Relaxed surfaces of CZr2S2 (P-3m1)

Miller indices refer to the conventional cell with roughly a = 3.5 Å, c = 8.8 Å. A slab's termination, or an adsorbate's site, needn't be the most stable one. Unless it was free, the lattice is the bulk crystal's, which may come from another functional.

A (0001) slab (1 C, 2 S and 2 Zr atoms), relaxed in RPBE:
5
Lattice="3.4919 0 0 -1.7459 3.0241 0 0 0 20.7846" pbc="T T F"
S 0 2.016 7.48
Zr 1.746 1.008 9.042
C 0 0 10.392
Zr 0 2.016 11.742
S 1.746 1.008 13.305

A (0001) slab with H added as an adsorbate (3 C, 1 H, 6 S and 6 Zr atoms), relaxed in RPBE with the first 9 atoms held:
16
Lattice="0 6.0481 0 -5.2378 3.0241 0 0 0 20.7846" pbc="T T F"
S -3.492 2.016 6.23
S 0 2.016 6.23
S -1.746 5.04 6.23
Zr -1.746 1.008 7.792
Zr -3.492 4.032 7.792
Zr 0 4.032 7.792
C 0 0 9.142
C -1.746 3.024 9.142
C -3.492 6.048 9.142
Zr -0.059 2.05 10.431
Zr -1.686 5.074 10.431
Zr -3.491 7.996 10.431
S -3.492 4.032 12.033
S -5.237 7.056 12.049
S -1.746 7.055 12.049
H -3.488 4.03 13.385

A (0001) slab with H added as an adsorbate (3 C, 1 H, 6 S and 6 Zr atoms), relaxed in RPBE with the first 9 atoms held:
16
Lattice="0 6.0481 0 -5.2378 3.0241 0 0 0 20.7846" pbc="T T F"
S -3.492 2.016 6.23
S 0 2.016 6.23
S -1.746 5.04 6.23
Zr -1.746 1.008 7.792
Zr -3.492 4.032 7.792
Zr 0 4.032 7.792
C 0 0 9.142
C -1.746 3.024 9.142
C -3.492 6.048 9.142
Zr -0.048 2.044 10.413
Zr -1.71 5.078 10.438
Zr -3.507 8.014 10.438
S -1.737 1.014 12.042
S 0 4.021 12.042
S -3.343 3.946 12.246
H -4.48 4.603 12.647

A (0001) slab with OH added as an adsorbate (3 C, 1 H, 1 O, 6 S and 6 Zr atoms), relaxed in RPBE with the first 9 atoms held:
17
Lattice="0 6.0481 0 -5.2378 3.0241 0 0 0 20.7846" pbc="T T F"
S -3.492 2.016 6.23
S 0 2.016 6.23
S -1.746 5.04 6.23
Zr -1.746 1.008 7.792
Zr -3.492 4.032 7.792
Zr 0 4.032 7.792
C 0 0 9.142
C -1.746 3.024 9.142
C -3.492 6.048 9.142
Zr -0.046 2.043 10.431
Zr -1.692 5.067 10.444
Zr -3.49 8.004 10.437
S -3.498 4.04 12.001
S -1.737 1.011 12.061
S -5.23 7.056 12.055
O -3.553 4.067 13.679
H -4.502 3.989 13.909

A (0001) slab with OH added as an adsorbate (3 C, 1 H, 1 O, 6 S and 6 Zr atoms), relaxed in RPBE with the first 9 atoms held:
17
Lattice="0 6.0481 0 -5.2378 3.0241 0 0 0 20.7846" pbc="T T F"
S -3.492 2.016 6.23
S 0 2.016 6.23
S -1.746 5.04 6.23
Zr -1.746 1.008 7.792
Zr -3.492 4.032 7.792
Zr 0 4.032 7.792
C 0 0 9.142
C -1.746 3.024 9.142
C -3.492 6.048 9.142
Zr -5.217 5 10.399
Zr -1.771 5.085 10.401
Zr -3.404 2.063 10.484
S -1.651 0.972 12.022
S -3.479 4.138 12.027
S -0.507 3.744 12.361
O -4.27 7.585 12.752
H -4.508 8.447 13.157
